Relaxed surfaces of As2TeSe2 (R3m)

Miller indices refer to the conventional cell with roughly a = 3.9 Å, c = 29.7 Å. A slab's termination, or an adsorbate's site, needn't be the most stable one. Unless it was free, the lattice is the bulk crystal's, which may come from another functional.

A (0001) slab (4 As, 4 Se and 2 Te atoms), relaxed in r2SCAN with the first 4 atoms held:
10
Lattice="3.8805 0 0 -1.9402 3.3606 0 0 0 30.6108" pbc="T T F"
As 0 0 12.222
Se 1.94 1.12 13.629
Te 0 2.24 16.982
As 0 0 18.632
Te 0 0 7.14
As 1.94 1.12 8.794
Se 0 2.24 10.514
Se 1.94 1.12 20.349
As 0 2.24 22.062
Se 0 0 23.462

A (11-20) slab (12 As, 12 Se and 6 Te atoms), relaxed in r2SCAN with the first 10 atoms held:
30
Lattice="6.7212 0 0 2.2404 9.8516 0 0 0 23.9612" pbc="T T F"
As 6.721 0.021 11.01
Se 4.481 1.429 11.01
Te 2.24 4.781 11.01
As 6.721 6.432 11.01
Se 4.481 8.176 11.01
As 3.361 0.021 12.951
Se 1.12 1.429 12.951
Te 5.601 4.781 12.951
As 3.361 6.432 12.951
Se 7.841 8.176 12.951
Te 2.454 5.023 6.831
As 7.002 6.521 7.004
Se 4.357 8.242 7.035
Se 4.176 1.508 7.145
As 6.18 0.232 7.152
Se 7.691 8.215 8.648
As 3.551 6.555 8.712
As 5.201 9.813 8.716
Te 5.764 4.967 8.785
Se 0.812 1.416 8.852
Se 4.172 1.416 15.109
Te 2.404 4.967 15.176
As 6.912 6.555 15.249
As 8.561 9.813 15.245
Se 4.331 8.215 15.313
As 2.819 0.232 16.809
Se 0.815 1.508 16.817
Se 7.718 8.242 16.926
As 3.642 6.521 16.957
Te 5.815 5.023 17.13

A (0 1 -1 11) slab (12 As, 12 Se and 6 Te atoms), relaxed in r2SCAN with the first 12 atoms held:
30
Lattice="3.8805 0 0 1.9402 15.7762 0 0 0 27.0309" pbc="T T F"
Te 3.88 10.04 11.327
Se 3.88 4.447 11.507
As 1.94 11.946 11.917
Se 3.88 13.91 12.58
As 3.88 0.068 13.205
Te 1.94 7.415 13.426
Se 1.94 1.822 13.605
As 3.88 9.321 14.015
Se 1.94 11.285 14.678
As 3.88 13.219 15.304
Te 3.88 4.79 15.524
Se 1.94 14.973 15.704
Te 3.88 15.324 7.094
As 3.88 1.527 7.904
Se 1.94 3.398 8.396
Te 1.94 12.519 9.145
As 3.88 5.571 9.303
As 3.88 14.398 9.586
Se 1.94 7.116 9.663
Se 3.88 0.786 10.216
As 1.94 2.75 10.868
As 1.94 6.647 16.297
Se 3.88 8.69 16.931
Te 1.94 1.919 17.638
As 1.94 10.783 17.618
Se 3.88 12.534 17.857
As 3.88 3.692 17.986
Se 1.94 6.173 18.867
As 3.88 8.008 19.262
Se 1.94 9.924 19.86

A (01-18) slab (12 As, 12 Se and 6 Te atoms), relaxed in r2SCAN with the first 10 atoms held:
30
Lattice="3.8805 0 0 0 13.3178 0 0 0 27.7484" pbc="T T F"
Te 0 0.271 12.102
As 1.94 2.246 12.384
Se 0 4.29 12.729
As 1.94 6.299 13.042
Se 0 8.094 13.161
Te 1.94 11.328 14.588
As 0 13.303 14.87
Se 1.94 2.029 15.215
As 0 4.038 15.528
Se 1.94 5.833 15.647
Te 0 4.853 7.121
As 1.94 6.911 7.556
Se 0 8.897 7.737
As 1.94 11.203 8.263
Se 0 12.796 8.392
Te 1.94 2.435 9.574
As 0 4.356 9.757
Se 1.94 6.617 9.955
As 0 8.664 10.233
Se 1.94 10.45 10.596
Te 0 9.146 17.416
As 1.94 11.1 17.773
Se 0 13.278 17.954
As 1.94 2.074 18.165
Se 0 3.839 18.155
Te 1.94 6.658 19.873
As 0 8.469 20
Se 1.94 11.13 20.278
As 0 13.092 20.36
Se 1.94 1.689 20.581
